Relaxed point defects in SeS3Zn4 (I-42m)

Each is one defect in a periodic cell, named by the atoms that it adds and removes. Nearby atoms may have rearranged, and its site needn't be the most stable one. Unless it was free, the lattice is the bulk crystal's, which may come from another functional.

Zn in place of one S atom (S17Se6Zn25, charge -2), relaxed in r2SCAN+rVV10:
48
Lattice="2.7182 -8.1545 -5.4334 2.7182 8.1545 -5.4334 8.1545 -2.7182 5.4334" pbc="T T T"
S 5.43 -2.763 -8.247
Zn 6.419 -0.824 -7.138
Zn 4.415 0.791 -7.108
Zn 4.11 -4.061 -6.844
Se 7.911 -2.505 -5.574
S 5.447 -5.384 -5.479
S 10.803 -0.016 -5.46
Se 2.989 2.49 -5.474
Se 13.525 -2.692 -5.377
S 5.445 5.398 -5.389
Zn 5.45 -0.014 -5.115
Zn 4.137 -6.668 -4.086
Zn 12.117 -4.188 -4.058
Zn 6.71 -4.002 -4.082
Zn 9.407 -1.317 -4.115
Zn 3.921 -1.254 -4.01
Zn 6.943 1.241 -3.967
Zn 4.163 4.011 -4.01
S 5.533 -8.08 -2.856
S 10.733 -2.774 -2.86
S 8.126 -5.38 -2.783
S 2.711 -5.432 -2.731
S 5.371 -2.75 -2.662
S 8.163 5.45 -2.675
S 5.523 2.732 -2.638
S 10.889 2.691 -2.645
S 2.583 0.012 -2.538
S 8.305 -0.026 -2.543
Zn 9.481 -9.426 -1.399
Zn 6.831 -6.778 -1.419
Zn 9.457 -4.039 -1.391
Zn 6.849 -1.452 -1.425
Zn 4.061 1.416 -1.413
Zn 4.05 -4.101 -1.345
Zn 1.35 -1.427 -1.267
Zn 6.742 4.146 -1.304
Zn 9.652 1.288 -1.232
S 8.143 2.685 -0.055
Se 10.754 -5.519 -0.003
S 8.199 -2.697 0.038
Se 5.472 -0.013 -0.033
Se 5.549 -5.379 0.066
Zn 9.408 -6.9 1.402
Zn 4.088 -1.423 1.357
Zn 9.566 -1.383 1.387
Zn 6.822 1.426 1.376
Zn 6.907 -4.003 1.455
S 8.164 0.022 2.678

Zn in place of one S atom (S17Se6Zn25, charge -4), relaxed in r2SCAN+rVV10:
48
Lattice="2.7182 -8.1545 -5.4334 2.7182 8.1545 -5.4334 8.1545 -2.7182 5.4334" pbc="T T T"
Zn 4.798 1.859 -8.874
S 8.165 -0.101 -8.212
S 5.389 -2.676 -8.149
Zn 4.084 -4.107 -6.825
Zn 6.724 -1.264 -6.844
Zn 4.632 1.689 -6.537
S 5.553 -5.402 -5.6
Se 8.187 -2.68 -5.465
S 5.468 5.351 -5.451
Se 2.658 2.701 -5.308
S 5.492 -0.11 -5.25
Zn 6.726 -4.054 -4.086
Zn 12.163 -4.011 -4.059
Zn 9.664 -1.25 -4.084
Zn 6.89 1.313 -4.058
Zn 4.141 -1.463 -3.97
Zn 4.116 4.186 -4.041
Zn 4.432 -6.241 -3.635
S 8.052 -5.476 -2.767
S 5.49 2.71 -2.752
S 10.789 -2.722 -2.714
S 2.708 -0.071 -2.707
S 8.236 0.008 -2.678
S 10.777 2.777 -2.722
S 5.454 -2.799 -2.649
Zn 3.334 -4.667 -2.053
Zn 9.384 -4.034 -1.499
Zn 6.863 -1.448 -1.471
Zn 4.081 1.363 -1.483
Zn 6.675 -6.857 -1.397
Zn 6.851 4.037 -1.401
Zn 9.399 -9.476 -1.322
Zn 1.378 -1.506 -1.332
Zn 9.538 1.41 -1.35
S 8.104 -8.04 -0.084
Se 5.326 -5.356 -0.082
Se 10.832 -5.368 -0.085
S 8.129 -2.742 0.018
Se 0.034 0.01 -0.043
Se 5.442 -0.045 -0.035
S 8.131 2.703 0.026
Zn 6.747 -4.095 1.341
Zn 3.978 -1.489 1.352
Zn 9.428 -1.451 1.446
Zn 6.784 1.385 1.396
Zn 9.742 -6.728 1.72
S 5.43 -2.716 2.709
S 8.095 -0.016 2.736

Zn in place of one S atom (S17Se6Zn25, charge +3, atomic moments summing to 0.5 μB), relaxed in r2SCAN+rVV10:
48
Lattice="2.7182 -8.1545 -5.4334 2.7182 8.1545 -5.4334 8.1545 -2.7182 5.4334" pbc="T T T"
S 5.444 -2.744 -8.131
S 8.156 -0.027 -8.083
Zn 4.122 -4.15 -6.847
Zn 6.722 -1.361 -6.806
Zn 3.893 1.095 -6.545
Se 8.138 -2.753 -5.453
S 5.451 -5.405 -5.419
Se 2.781 -2.705 -5.421
Se 13.541 -2.721 -5.441
S 5.473 -0.007 -5.41
S 10.865 -0.041 -5.418
Se 8.178 2.69 -5.415
Se 2.73 2.78 -5.438
S 5.409 5.47 -5.396
Zn 4.425 -7.011 -4.268
Zn 12.191 -4.272 -4.033
Zn 6.784 -4.129 -4.01
Zn 4.134 -1.272 -3.986
Zn 9.39 -1.318 -4.05
Zn 6.727 1.344 -3.998
Zn 4.149 4.108 -3.994
Zn 12.454 -1.105 -3.822
S 10.88 -2.718 -2.774
S 8.202 -5.437 -2.723
S 5.481 -2.685 -2.733
S 8.141 0.027 -2.709
S 2.729 0.052 -2.71
S 5.449 2.733 -2.698
S 10.855 2.753 -2.67
S 8.144 5.426 -2.724
Zn 9.464 -9.446 -1.536
Zn 6.817 -6.755 -1.48
Zn 1.518 -1.439 -1.488
Zn 6.859 -1.356 -1.372
Zn 4.07 1.43 -1.382
Zn 9.439 1.401 -1.398
Zn 6.857 4.031 -1.391
Zn 9.413 -4.08 -1.315
Zn 4.379 -3.683 -1.062
S 8.162 -2.697 0.009
Se 5.418 -0.003 0.014
S 8.144 2.703 -0.013
Zn 9.263 -6.564 1.205
Zn 6.848 -3.998 1.402
Zn 4.049 -1.388 1.427
Zn 9.48 -1.38 1.382
Zn 6.848 1.382 1.363
S 8.171 0.013 2.696

Zn in place of one S atom (S17Se6Zn25, charge -1, atomic moments summing to 0.6 μB), relaxed in r2SCAN+rVV10:
48
Lattice="2.7182 -8.1545 -5.4334 2.7182 8.1545 -5.4334 8.1545 -2.7182 5.4334" pbc="T T T"
S 5.392 -2.792 -8.311
Zn 6.363 -0.951 -7.229
Zn 4.443 0.899 -7.213
Zn 4.112 -4.062 -6.838
Se 7.904 -2.462 -5.557
S 5.462 -5.36 -5.464
Se 2.963 2.454 -5.52
Se 2.737 -2.669 -5.412
Se 13.546 -2.689 -5.41
S 5.433 5.392 -5.399
Se 8.157 2.66 -5.332
Zn 5.454 0.005 -5.211
Zn 4.158 -6.676 -4.115
Zn 12.104 -4.174 -4.119
Zn 6.762 -4.014 -4.067
Zn 9.452 -1.276 -4.133
Zn 4.134 3.99 -4.072
Zn 4.13 -1.306 -3.812
Zn 6.773 1.266 -3.774
S 10.758 -2.753 -2.88
S 5.485 -8.096 -2.83
S 2.732 -5.397 -2.799
S 8.146 -5.388 -2.741
S 10.885 2.691 -2.665
S 8.146 5.446 -2.681
S 5.435 -2.81 -2.577
S 2.641 -0.001 -2.571
S 8.26 -0.044 -2.562
S 5.452 2.784 -2.593
Zn 9.481 -9.431 -1.419
Zn 6.814 -6.793 -1.413
Zn 9.485 -4.014 -1.389
Zn 4.039 1.415 -1.369
Zn 4.024 -4.14 -1.312
Zn 6.87 -1.453 -1.347
Zn 1.358 -1.43 -1.298
Zn 9.629 1.292 -1.277
Zn 6.742 4.181 -1.29
S 8.121 2.681 -0.078
S 8.137 -8.129 -0.037
Se 5.458 -0.01 -0.002
S 8.18 -2.748 0.071
Zn 9.457 -6.803 1.345
Zn 6.834 -4.061 1.443
Zn 4.054 -1.425 1.375
Zn 9.555 -1.401 1.385
Zn 6.832 1.426 1.391
S 8.183 0.02 2.685

Zn in place of one S atom (S17Se6Zn25, charge -3, atomic moments summing to 0.6 μB), loosely relaxed in r2SCAN+rVV10:
48
Lattice="2.7182 -8.1545 -5.4334 2.7182 8.1545 -5.4334 8.1545 -2.7182 5.4334" pbc="T T T"
Zn 4.996 1.971 -8.835
S 8.166 -0.141 -8.266
S 5.398 -2.679 -8.174
Zn 6.719 -1.265 -6.855
Zn 4.076 -4.078 -6.834
Zn 4.451 1.456 -6.641
S 5.568 -5.355 -5.61
Se 8.196 -2.661 -5.464
Se 8.071 2.753 -5.475
S 5.434 5.299 -5.533
Se 2.711 -8.024 -5.361
Se 2.679 2.668 -5.343
S 5.481 -0.127 -5.247
Zn 6.733 -4.005 -4.08
Zn 9.647 -1.254 -4.057
Zn 4.108 4.15 -4.052
Zn 12.144 -4.021 -4.044
Zn 6.86 1.292 -4.04
Zn 4.116 -1.431 -3.939
Zn 4.639 -6.173 -3.603
S 8.053 -5.445 -2.763
S 5.491 2.715 -2.755
S 10.809 -2.703 -2.679
S 2.684 -0.039 -2.679
S 8.217 -0.001 -2.666
S 10.839 2.767 -2.696
S 5.411 -2.804 -2.637
Zn 3.483 -4.755 -1.887
Zn 6.658 -6.861 -1.451
Zn 9.389 -4.015 -1.473
Zn 6.828 -1.442 -1.455
Zn 4.083 1.383 -1.478
Zn 9.393 -9.45 -1.352
Zn 9.54 1.401 -1.356
Zn 6.85 4.036 -1.396
Zn 1.342 -1.412 -1.275
S 8.051 -8.049 -0.11
Se 10.831 -5.355 -0.064
S 8.114 -2.736 0.017
Se 5.427 -0.032 -0.026
S 8.145 2.707 0.016
Zn 3.992 -1.551 1.296
Zn 6.786 -4.104 1.367
Zn 9.42 -1.441 1.439
Zn 6.781 1.406 1.393
Zn 9.582 -6.829 1.495
S 5.439 -2.731 2.705
S 8.1 0.006 2.726

Zn in place of one Se atom (S18Se5Zn25, charge +4), relaxed in r2SCAN+rVV10:
48
Lattice="2.7182 -8.1545 -5.4334 2.7182 8.1545 -5.4334 8.1545 -2.7182 5.4334" pbc="T T T"
S 5.493 -2.706 -8.103
S 8.181 -0.005 -8.081
S 5.427 2.737 -8.086
Zn 6.73 -1.272 -6.759
Zn 4.156 1.287 -6.769
Zn 4.154 -4.068 -6.739
S 5.432 -5.448 -5.412
Se 8.117 -2.676 -5.387
Se 2.739 -2.644 -5.419
S 5.451 0.023 -5.388
S 10.872 -0.008 -5.39
Se 2.777 2.686 -5.384
Se 8.139 2.716 -5.422
S 5.43 5.437 -5.363
Zn 6.737 -4.097 -4.02
Zn 4.164 -1.276 -4.009
Zn 9.538 -1.335 -4.024
Zn 6.752 1.329 -4.018
Zn 4.1 4.104 -4.001
Zn 4.406 -6.467 -3.7
Zn 11.952 -4.381 -3.658
S 8.161 -5.39 -2.686
S 5.422 -2.714 -2.701
S 10.907 -2.662 -2.715
S 8.15 -0.003 -2.744
S 2.746 0.064 -2.68
S 5.432 2.717 -2.723
Zn 9.253 -9.118 -1.65
Zn 1.77 -1.656 -1.663
Zn 9.37 3.907 -1.524
Zn 4.073 -3.996 -1.352
Zn 9.49 -3.99 -1.397
Zn 6.853 -1.415 -1.448
Zn 9.507 1.136 -1.365
Zn 4.076 1.44 -1.353
Zn 6.603 4.071 -1.358
Zn 6.871 -6.781 -1.345
S 8.219 -2.634 -0.046
Se 5.517 0.028 -0.021
S 8.19 2.736 -0.003
Zn 6.889 -3.984 1.13
Zn 9.672 -6.965 1.236
Zn 3.907 -1.172 1.224
Zn 9.493 -1.403 1.402
Zn 6.75 1.353 1.527
S 8.16 -5.404 2.721
S 5.495 -2.717 2.737
S 8.234 0.044 2.739

Zn in place of one Se atom (S18Se5Zn25, charge -2), relaxed in r2SCAN+rVV10:
48
Lattice="2.7182 -8.1545 -5.4334 2.7182 8.1545 -5.4334 8.1545 -2.7182 5.4334" pbc="T T T"
Zn 5.488 -0.026 -10.44
S 5.358 -2.709 -8.152
S 8.307 -0.012 -7.998
Zn 6.752 -1.347 -6.891
Zn 4.145 1.309 -6.877
Zn 4.142 -4.146 -6.817
S 5.464 -0.013 -5.467
S 5.544 -5.36 -5.4
Se 2.722 -2.751 -5.396
Se 8.179 -2.701 -5.415
Zn 11.945 -3.978 -4.162
Zn 4.327 -6.846 -4.054
Zn 4.16 -1.329 -4.075
Zn 9.627 -1.286 -4.057
Zn 6.75 1.351 -4.086
Zn 4.061 4.235 -4.097
Zn 6.812 -4.093 -3.971
S 8.145 0.026 -2.757
S 2.813 0.086 -2.836
S 5.402 2.767 -2.804
S 8.038 5.368 -2.818
S 2.811 -5.437 -2.664
S 5.437 -2.704 -2.683
S 8.17 -5.457 -2.641
S 10.729 -2.706 -2.578
Zn 1.028 -0.817 -1.628
Zn 6.842 -1.361 -1.397
Zn 4.042 1.467 -1.421
Zn 9.448 1.459 -1.423
Zn 6.8 4.003 -1.399
Zn 9.42 -4.043 -1.271
Zn 3.916 -3.921 -1.327
Zn 7.038 -6.97 -1.245
Se 5.439 -5.461 -0.089
S 2.509 -2.522 -0.1
Se 10.877 0.041 -0.07
S 8.404 -8.356 0.001
Se 5.383 -0.005 -0.014
S 8.015 2.614 -0.005
S 8.087 -2.69 0.055
Zn 3.913 -1.406 1.346
Zn 6.77 -4.103 1.372
Zn 9.481 -1.323 1.354
Zn 9.506 -6.93 1.451
Zn 6.794 1.321 1.456
S 8.152 -5.456 2.658
S 8.149 -0.032 2.748
Zn 7.117 -1.981 3.873

Zn in place of one Se atom (S18Se5Zn25, charge -4), relaxed in r2SCAN+rVV10:
48
Lattice="2.7182 -8.1545 -5.4334 2.7182 8.1545 -5.4334 8.1545 -2.7182 5.4334" pbc="T T T"
S 5.44 2.666 -8.191
S 5.484 -2.779 -8.049
Zn 6.86 -1.317 -6.863
Zn 4.173 -4.206 -6.803
Zn 4.124 1.369 -6.842
S 5.467 -0.02 -5.471
S 5.465 5.333 -5.469
S 5.433 -5.507 -5.4
Se 8.208 -2.736 -5.417
S 10.795 0.055 -5.42
Zn 3.439 -7.391 -4.717
Zn 6.743 -4.173 -4.11
Zn 4.137 -1.348 -4.106
Zn 6.756 1.308 -4.063
Zn 4.097 4.152 -4.06
Zn 9.605 -1.32 -4.024
Zn 12.693 -3.62 -3.835
S 5.403 -8.135 -2.764
S 2.812 0.021 -2.827
S 5.444 2.721 -2.759
S 10.84 2.695 -2.751
S 8.134 -5.454 -2.713
S 5.435 -2.754 -2.747
S 8.118 -0.033 -2.713
S 10.785 -2.708 -2.595
Zn 6.785 -6.913 -1.451
Zn 3.972 -4.108 -1.464
Zn 6.909 4.044 -1.453
Zn 6.796 -1.426 -1.386
Zn 4.014 1.457 -1.425
Zn 9.431 1.467 -1.418
Zn 9.427 -4.074 -1.345
Zn 9.962 -9.241 -0.91
Zn 1.654 -0.876 -0.876
Zn 10.173 4.718 -0.749
Se 5.427 -5.452 -0.044
Se 10.856 -5.5 0.002
S 8.093 -2.745 0.034
Se 5.355 -0.042 -0.031
Se 10.831 0.016 -0.007
S 8.091 2.703 -0.02
Zn 6.792 1.405 1.303
Zn 3.926 -1.462 1.419
Zn 9.444 -1.408 1.41
Zn 9.409 -6.894 1.476
Zn 6.756 -4.069 1.459
S 8.161 0.087 2.624
S 5.395 -2.673 2.67

Zn in place of one Se atom (S18Se5Zn25, charge +3, atomic moments summing to 0.5 μB), relaxed in r2SCAN+rVV10:
48
Lattice="2.7182 -8.1545 -5.4334 2.7182 8.1545 -5.4334 8.1545 -2.7182 5.4334" pbc="T T T"
S 5.468 -2.706 -8.131
S 8.17 -0.016 -8.117
S 5.412 2.732 -8.107
Zn 4.13 -4.07 -6.766
Zn 6.727 -1.287 -6.775
Zn 4.136 1.293 -6.78
Se 8.138 2.699 -5.454
S 5.429 -5.444 -5.432
Se 2.718 -2.666 -5.418
Se 8.132 -2.716 -5.433
S 5.434 0.009 -5.404
S 10.882 -0.014 -5.398
Se 2.729 2.705 -5.423
S 5.424 5.441 -5.375
Zn 9.527 -1.343 -4.05
Zn 6.741 -4.102 -4.027
Zn 4.149 -1.299 -4.016
Zn 6.748 1.314 -4.038
Zn 4.092 4.09 -4.021
Zn 12.016 -4.3 -3.783
Zn 4.376 -6.486 -3.745
S 8.146 -0.018 -2.753
S 8.17 -5.412 -2.714
S 5.429 -2.715 -2.703
S 10.891 -2.679 -2.726
S 2.727 0.041 -2.696
S 5.414 2.696 -2.732
S 10.828 2.754 -2.693
S 8.195 5.404 -2.695
Zn 9.344 -9.236 -1.56
Zn 1.653 -1.569 -1.573
Zn 6.879 -6.814 -1.377
Zn 4.05 -3.997 -1.371
Zn 9.476 -4.006 -1.4
Zn 6.858 -1.416 -1.427
Zn 9.466 1.248 -1.409
Zn 4.061 1.405 -1.361
Zn 6.693 4.032 -1.411
Zn 9.76 4.322 -1.12
S 8.192 2.752 -0.06
S 8.176 -2.691 -0.018
Se 5.497 0.011 -0.009
Zn 6.84 -4.031 1.235
Zn 9.568 -6.882 1.32
Zn 4.005 -1.294 1.316
Zn 9.476 -1.411 1.382
Zn 6.804 1.377 1.461
S 8.217 0.027 2.729

Zn in place of one Se atom (S18Se5Zn25, charge -1, atomic moments summing to 0.6 μB), relaxed in r2SCAN+rVV10:
48
Lattice="2.7182 -8.1545 -5.4334 2.7182 8.1545 -5.4334 8.1545 -2.7182 5.4334" pbc="T T T"
Zn 5.467 -0.002 -10.548
S 5.426 -2.783 -8.053
S 5.462 2.78 -8.055
S 8.242 -0.029 -8.023
Zn 4.121 -4.191 -6.758
Zn 6.766 -1.347 -6.801
Zn 4.142 1.317 -6.829
S 5.453 -5.463 -5.355
Se 2.711 -2.739 -5.41
Se 8.169 -2.744 -5.385
S 5.45 -0.006 -5.43
Zn 4.136 -1.327 -4.054
Zn 9.632 -1.313 -4.063
Zn 6.759 1.344 -4.058
Zn 4.119 4.218 -4.077
Zn 6.75 -4.136 -3.978
Zn 4.154 -6.78 -3.865
Zn 12.174 -4.126 -3.915
S 8.169 0.008 -2.752
S 2.756 0.058 -2.799
S 5.423 2.756 -2.753
S 8.161 -5.459 -2.658
S 5.419 -2.708 -2.681
S 10.815 -2.72 -2.619
Zn 0.926 -0.957 -1.742
Zn 6.847 -1.373 -1.409
Zn 4.019 1.446 -1.406
Zn 9.445 1.449 -1.422
Zn 6.842 4.041 -1.397
Zn 7.007 -6.977 -1.287
Zn 9.433 -4.033 -1.323
Zn 3.906 -3.87 -1.302
S 8.39 -8.398 -0.054
Se 5.404 -5.468 -0.11
S 2.477 -2.472 -0.087
Se 10.898 0.067 -0.058
S 8.113 -2.693 0.032
Se 5.422 0.02 -0.026
S 8.144 2.731 0.013
Zn 6.74 -4.094 1.314
Zn 3.938 -1.374 1.328
Zn 9.514 -1.324 1.324
Zn 9.485 -6.945 1.372
Zn 6.819 1.419 1.383
S 8.104 -5.495 2.582
S 5.348 -2.748 2.6
S 8.178 0.029 2.665
Zn 7.183 -1.82 3.716

Zn in place of one Se atom (S18Se5Zn25, charge -3, atomic moments summing to 0.5 μB), loosely relaxed in r2SCAN+rVV10:
48
Lattice="2.7182 -8.1545 -5.4334 2.7182 8.1545 -5.4334 8.1545 -2.7182 5.4334" pbc="T T T"
S 5.43 2.602 -8.264
S 8.126 -0.04 -8.137
S 5.437 -2.801 -8.039
Zn 4.111 1.351 -6.85
Zn 4.121 -4.208 -6.769
Zn 6.811 -1.373 -6.823
S 5.465 -0.009 -5.471
S 5.437 5.31 -5.548
S 5.377 -5.521 -5.382
Se 8.18 -2.752 -5.381
S 10.877 -0.028 -5.439
Zn 3.575 -7.586 -4.373
Zn 6.7 -4.194 -4.086
Zn 4.146 -1.347 -4.112
Zn 6.746 1.324 -4.056
Zn 4.084 4.174 -4.063
Zn 9.582 -1.308 -4.02
Zn 12.528 -3.755 -3.883
S 2.874 0.11 -2.867
S 5.479 2.786 -2.754
S 8.121 -5.463 -2.705
S 5.423 -2.746 -2.741
S 8.122 0 -2.704
S 10.831 2.759 -2.702
S 10.778 -2.725 -2.611
Zn 3.981 -4.16 -1.508
Zn 9.587 -9.565 -1.355
Zn 6.825 -6.935 -1.411
Zn 6.776 -1.397 -1.388
Zn 9.429 1.494 -1.4
Zn 4.042 1.558 -1.428
Zn 6.916 4.086 -1.411
Zn 9.4 -4.067 -1.338
Zn 1.98 -0.649 -0.832
Zn 10.515 4.745 -0.683
Se 5.438 -5.467 -0.048
Se 10.831 -5.476 0.019
S 8.087 -2.708 0.029
Se 5.359 0.025 -0.032
Se 10.834 0.03 -0.023
S 8.159 2.793 0.039
Zn 3.88 -1.443 1.323
Zn 6.829 1.452 1.322
Zn 6.771 -4.056 1.434
Zn 9.431 -1.372 1.405
Zn 9.389 -6.864 1.485
S 5.331 -2.655 2.591
S 8.114 0.06 2.667

One Zn vacancy (S48Se16Zn63, charge -2), relaxed in r2SCAN+rVV10:
127
Lattice="0 -10.8727 -10.8667 -10.8727 0 -10.8667 10.8727 0 -10.8667" pbc="T T T"
Zn -1.248 -9.499 -28.624
Se -2.711 -8.169 -27.173
Zn 1.319 -9.555 -25.804
Zn -4.123 -9.549 -25.774
Zn -1.321 -6.749 -25.785
S 0.002 -8.156 -24.456
S -5.434 -8.159 -24.449
S -2.716 -5.436 -24.445
Zn -1.408 -9.465 -23.131
Zn 4.038 -9.474 -23.128
Zn -6.893 -9.408 -23.074
Zn -4.05 -6.834 -23.122
Zn 1.398 -6.836 -23.128
Zn -1.403 -4.017 -23.124
Se 5.444 -10.87 -21.728
S -8.221 -8.22 -21.699
S -2.724 -8.157 -21.734
S 2.72 -8.153 -21.732
Se -5.447 -5.449 -21.71
Se 0.003 -5.43 -21.729
S -2.712 -2.713 -21.726
Se -10.753 -10.753 -21.599
Zn -6.921 -6.922 -20.393
Zn -1.332 -1.333 -20.415
Zn -4.067 -9.474 -20.342
Zn 1.402 -9.471 -20.339
Zn 6.873 -9.466 -20.333
Zn -1.41 -6.837 -20.343
Zn 4.04 -6.833 -20.334
Zn -4.032 -4.032 -20.346
Zn 1.406 -4 -20.334
S -8.191 -10.829 -19.072
S -10.826 -8.193 -19.073
S -5.452 -8.159 -19.017
S -0.001 -8.154 -19.016
S 5.443 -8.153 -19.016
S -8.158 -5.453 -19.017
S -2.718 -5.437 -19.014
S 2.72 -5.43 -19.017
S -5.437 -2.718 -19.014
S -0.001 -2.704 -19.017
S -2.702 -0.001 -19.017
Zn 1.374 -1.25 -17.758
Zn -6.808 -9.625 -17.747
Zn -1.321 -9.564 -17.687
Zn 4.127 -9.552 -17.687
Zn -9.624 -6.809 -17.746
Zn -4.142 -6.765 -17.708
Zn 1.321 -6.745 -17.687
Zn 6.768 -6.747 -17.686
Zn -6.765 -4.142 -17.708
Zn -1.301 -4.106 -17.706
Zn 4.127 -4.105 -17.686
Zn -4.105 -1.301 -17.706
S -5.435 -10.863 -16.294
S 0.001 -10.871 -16.294
Se -2.721 -8.151 -16.302
Se 2.717 -8.156 -16.292
Se -8.149 -8.15 -16.318
S -10.863 -5.436 -16.294
S -5.438 -5.438 -16.302
S -0.004 -5.437 -16.301
S 5.438 -5.436 -16.299
Se -8.151 -2.721 -16.302
Se -2.717 -2.718 -16.301
Se 2.706 -2.712 -16.306
S -5.437 -0.004 -16.301
S 0.001 -0.001 -16.316
Zn -4.111 -9.569 -14.896
Zn 1.314 -9.557 -14.869
Zn -6.763 -6.763 -14.914
Zn -1.302 -6.766 -14.889
Zn 4.126 -6.748 -14.889
Zn -9.57 -4.11 -14.896
Zn -4.123 -4.123 -14.907
Zn 1.325 -4.123 -14.907
Zn 6.755 -4.12 -14.903
Zn -6.767 -1.301 -14.889
Zn -1.301 -1.302 -14.921
Zn 4.125 -1.321 -14.918
S -2.705 -10.864 -13.566
S -5.433 -8.156 -13.583
S -0.002 -8.155 -13.567
S -8.156 -5.434 -13.583
S -2.718 -5.437 -13.585
S 2.716 -5.434 -13.583
S -10.864 -2.705 -13.566
S -5.438 -2.719 -13.585
S 0 -2.717 -13.588
S 5.439 -2.717 -13.578
S -8.155 -0.002 -13.567
S -2.716 -0.001 -13.587
S 2.72 0 -13.589
Zn 4.041 -4.05 -12.255
Zn -1.393 -4.041 -12.251
Zn -4.043 -1.393 -12.251
Zn 1.409 -1.408 -12.264
Zn 6.856 -1.403 -12.257
Zn -1.324 -9.541 -12.171
Zn -4.015 -6.855 -12.248
Zn 1.465 -6.891 -12.209
Zn -6.856 -4.015 -12.248
Zn -9.543 -1.323 -12.171
S -2.702 -8.152 -10.864
Se -0.005 -5.45 -10.877
Se -5.435 -5.435 -10.874
S -8.153 -2.702 -10.865
S -2.72 -2.72 -10.87
S 2.717 -2.725 -10.867
Se -5.451 -0.006 -10.877
Se -0.002 -0.004 -10.868
Zn 1.4 -4.067 -9.476
Zn -4.034 -4.034 -9.464
Zn -1.41 -1.411 -9.466
Zn 4.037 -1.41 -9.476
Zn -1.35 -6.889 -9.411
Zn -6.889 -1.352 -9.412
S -2.718 -5.433 -8.155
S -5.433 -2.718 -8.155
S 0 -2.724 -8.151
S -2.724 -0.001 -8.151
S 2.719 -0.002 -8.149
Zn -1.315 -4.137 -6.819
Zn -4.137 -1.316 -6.819
Zn 1.308 -1.321 -6.819
Se -2.712 -2.713 -5.432
Zn -1.314 -1.313 -4.016
